Relaxed structures from a DFT study of the reaction O-H* + O-GaMe2* → (O)2GaMe* + CH4 (later ligand exchange; following O-H* + GaMe3 → O-GaMe2* + CH4; the grafted Ga is bonded to one O and one OH of the surface) on hydroxylated bixbyite In2O3(111), with 3.4 bridging OH per nm²

They can include metastable forms and reference structures, such as a clean host or a free molecule. Learned potentials proposed many of the starting structures, and made any amorphous part.

A slab (CGaH13In48O78), relaxed in r2SCAN+rVV10 with the first 49 atoms held:
141
Lattice="14.3236 0 0 -7.1618 12.4046 0 0 0 25" pbc="T T F"
H 4.276 0.312 6.001
H 11.913 3.546 6
H 5.291 8.563 6
H 0.086 6.326 6.257
H -1.729 9.163 6.256
H 1.632 9.319 6.257
O 4.125 0.157 6.938
O 12.12 3.493 6.937
O 5.232 8.755 6.94
O -0.043 6.332 7.211
O 1.694 9.202 7.21
O -1.659 9.272 7.21
O 3.449 5.996 7.622
O -3.696 6.416 7.621
O 0.241 12.394 7.621
O 8.838 3.029 7.812
O 5.363 3.233 7.812
O 7.277 6.14 7.812
O 10.528 0.13 7.859
O 2.008 3.218 7.858
O 8.942 9.052 7.859
In -1.904 5.331 8.169
In 3.492 8.091 8.17
In -1.595 11.385 8.169
In 3.666 1.933 8.328
In 7.031 1.986 8.265
In 10.812 2.209 8.328
In 9.084 5.096 8.264
In 5.364 5.319 8.264
In 7 8.26 8.328
In -0.003 8.269 8.389
In 1.7 5.216 8.525
In -3.497 8.32 8.525
In 1.79 11.269 8.525
In 0.347 2.245 8.673
In -5.394 10.978 8.673
In 5.04 11.583 8.672
O 1.87 0.644 8.817
O 12.826 1.298 8.816
O 6.782 10.46 8.818
O -0.257 4.351 9.133
O 3.517 10.007 9.134
O -3.268 10.448 9.133
O 5.279 0.783 9.196
O 11.002 4.181 9.196
O 5.198 7.437 9.195
O -1.653 7.294 9.305
O 1.667 7.327 9.305
O -0.021 10.185 9.306
O 7.34 2.223 10.342
O 5.455 4.936 10.332
O 8.735 5.189 10.35
O 10.543 1.835 10.546
O 3.489 2.356 10.519
O 7.448 8.193 10.516
O 1.944 4.888 10.681
O -3.904 8.286 10.704
O 1.951 11.651 10.713
O 0.313 2.031 10.835
O -5.551 11.141 10.832
O 5.241 11.649 10.831
In 2.074 0.869 11.145
In 12.556 1.366 11.115
In 6.87 10.165 11.136
In 5.412 1.319 11.181
In 10.508 4.042 11.22
In 5.565 7.066 11.212
In 0.004 4.151 11.307
In -3.598 10.336 11.332
In 3.566 10.327 11.308
In 7.173 4.116 11.371
In 0.253 10.484 11.442
In 3.813 4.228 11.474
In 1.78 6.926 11.454
In 8.9 6.99 11.495
In -2.067 7.395 11.464
In 8.787 1.178 11.552
O -0.299 6.269 11.761
O 1.845 9.038 11.777
O -1.61 9.556 11.813
O -1.92 3.399 11.939
O 5.149 9.027 11.933
O -3.226 12.384 11.928
O 6.884 0.068 12.103
O 10.824 5.932 12.144
O 3.758 6.419 12.13
O 5.607 3.041 12.388
O 8.903 3.228 12.409
O 7.01 6.015 12.374
O 12.725 0.962 13.205
O 7.177 10.428 13.197
O 1.705 0.96 13.279
O 0.301 3.991 13.458
O 3.316 4.07 13.475
O 9.023 7.522 13.495
O -3.914 10.259 13.548
O 3.558 10.679 13.487
O 9.11 0.693 13.708
O 1.48 6.991 13.785
O -1.864 7.632 13.796
In -0.349 6.04 13.948
In 2.085 9.078 13.939
O 0.363 10.258 13.93
In -1.807 9.685 13.995
In -1.607 3.064 14.127
In 5.357 9.462 14.126
In -7.115 12.355 14.113
In -3.682 12.378 14.082
In 7.139 0.078 14.216
In 11.09 0.19 14.343
In 3.496 6.07 14.335
In 10.646 6.36 14.347
In 1.871 2.937 14.507
In 8.987 2.934 14.499
In 5.202 3.199 14.458
In 7.281 6.294 14.451
In 8.698 9.338 14.548
O -2.003 5.064 14.763
O 3.765 8.16 14.76
O -1.834 11.624 14.798
O 7.032 2.131 14.883
O 8.955 5.029 14.871
O 5.463 5.248 14.89
O 3.677 1.843 15.041
O 10.942 2.24 14.965
O 6.86 8.268 15.024
O 0.029 1.979 15.286
O 5.514 11.416 15.335
O -6.005 11.207 15.591
O 2.185 4.817 15.689
O -4.084 8.119 15.697
H -0.102 1.627 16.22
H 2.28 4.831 16.645
H -4.084 8.049 16.655
Ga 6.809 11.22 16.779
O 13.928 0.568 17.407
H 6.475 8.818 17.478
C 6.567 9.753 18.03
H 0.065 0.688 18.24
H 5.667 9.912 18.625
H 7.421 9.686 18.706

A slab (CGaH13In48O78), relaxed in r2SCAN+rVV10 with the first 49 atoms held:
141
Lattice="14.3236 0 0 -7.1618 12.4046 0 0 0 25" pbc="T T F"
H 4.276 0.312 6.001
H 11.913 3.546 6
H 5.291 8.563 6
H 0.086 6.326 6.257
H -1.729 9.163 6.256
H 1.632 9.319 6.257
O 4.125 0.157 6.938
O 12.12 3.493 6.937
O 5.232 8.755 6.94
O -0.043 6.332 7.211
O 1.694 9.202 7.21
O -1.659 9.272 7.21
O 3.449 5.996 7.622
O -3.696 6.416 7.621
O 0.241 12.394 7.621
O 8.838 3.029 7.812
O 5.363 3.233 7.812
O 7.277 6.14 7.812
O 10.528 0.13 7.859
O 2.008 3.218 7.858
O 8.942 9.052 7.859
In -1.904 5.331 8.169
In 3.492 8.091 8.17
In -1.595 11.385 8.169
In 3.666 1.933 8.328
In 7.031 1.986 8.265
In 10.812 2.209 8.328
In 9.084 5.096 8.264
In 5.364 5.319 8.264
In 7 8.26 8.328
In -0.003 8.269 8.389
In 1.7 5.216 8.525
In -3.497 8.32 8.525
In 1.79 11.269 8.525
In 0.347 2.245 8.673
In -5.394 10.978 8.673
In 5.04 11.583 8.672
O 1.87 0.644 8.817
O 12.826 1.298 8.816
O 6.782 10.46 8.818
O -0.257 4.351 9.133
O 3.517 10.007 9.134
O -3.268 10.448 9.133
O 5.279 0.783 9.196
O 11.002 4.181 9.196
O 5.198 7.437 9.195
O -1.653 7.294 9.305
O 1.667 7.327 9.305
O -0.021 10.185 9.306
O 7.327 2.234 10.338
O 5.449 4.925 10.335
O 8.726 5.185 10.346
O 10.542 1.842 10.531
O 3.477 2.345 10.529
O 7.45 8.22 10.546
O 1.958 4.896 10.67
O -3.903 8.284 10.693
O 1.97 11.644 10.722
O 0.304 2.043 10.827
O 5.244 11.628 10.84
O -5.573 11.127 10.854
In 12.556 1.368 11.121
In 2.041 0.869 11.187
In 5.382 1.305 11.189
In 10.519 4.046 11.22
In 5.576 7.036 11.197
In 6.882 10.202 11.222
In 0.004 4.17 11.293
In -3.587 10.337 11.314
In 3.581 10.299 11.296
In 7.17 4.11 11.382
In 0.27 10.479 11.44
In 8.775 1.195 11.504
In 3.805 4.213 11.488
In 1.791 6.924 11.455
In 8.906 6.984 11.475
In -2.062 7.403 11.453
O -0.289 6.305 11.739
O 1.872 9.035 11.788
O -1.591 9.551 11.797
O -1.915 3.415 11.942
O 5.191 9.001 11.93
O -3.254 12.374 11.941
O 6.874 0.06 12.08
O 10.831 5.94 12.132
O 3.768 6.413 12.145
O 5.615 3.023 12.402
O 8.918 3.254 12.419
O 7.007 6.005 12.381
O 12.609 0.963 13.179
O 1.63 0.911 13.285
O 0.343 4.079 13.399
O 7.065 10.53 13.424
O 3.305 4.035 13.488
O 9.012 7.471 13.488
O -3.915 10.174 13.473
O 3.63 10.568 13.512
O 9.086 0.767 13.617
O 1.482 7.002 13.792
O -1.867 7.635 13.799
In -0.351 6.053 13.93
O 0.387 10.281 13.914
In 2.085 9.054 13.963
In -1.806 9.685 13.97
In -1.524 3.058 14.12
In 5.367 9.285 14.079
In -3.775 12.332 14.11
In 7.115 0.078 14.192
In 10.948 0.105 14.247
In 3.483 6.019 14.348
In -3.662 6.343 14.333
In -0.069 0.13 14.385
In 1.816 2.92 14.529
In 8.999 2.92 14.503
In 5.175 3.155 14.468
In 7.296 6.239 14.459
In 8.719 9.304 14.488
O -2.001 5.058 14.746
O 3.771 8.101 14.784
O -1.867 11.611 14.764
O 7.047 2.104 14.916
O 8.981 5.002 14.901
O 5.477 5.21 14.89
O 3.657 1.815 15.042
O 6.91 8.241 15.047
O 11.007 2.26 15.146
O 0.015 2.084 15.281
O -5.492 11.385 15.424
O 5.386 12.171 15.646
O 2.201 4.826 15.702
O -4.104 8.13 15.69
H -5.425 11.497 16.379
O 10.089 0.04 16.454
H -4.16 8.027 16.645
H 9.284 0.509 16.7
Ga 11.686 1.092 16.659
H 2.281 4.858 16.658
H -1.473 2.861 17.976
C 12.255 1.995 18.264
H 11.397 2.325 18.849
H 12.868 1.331 18.872
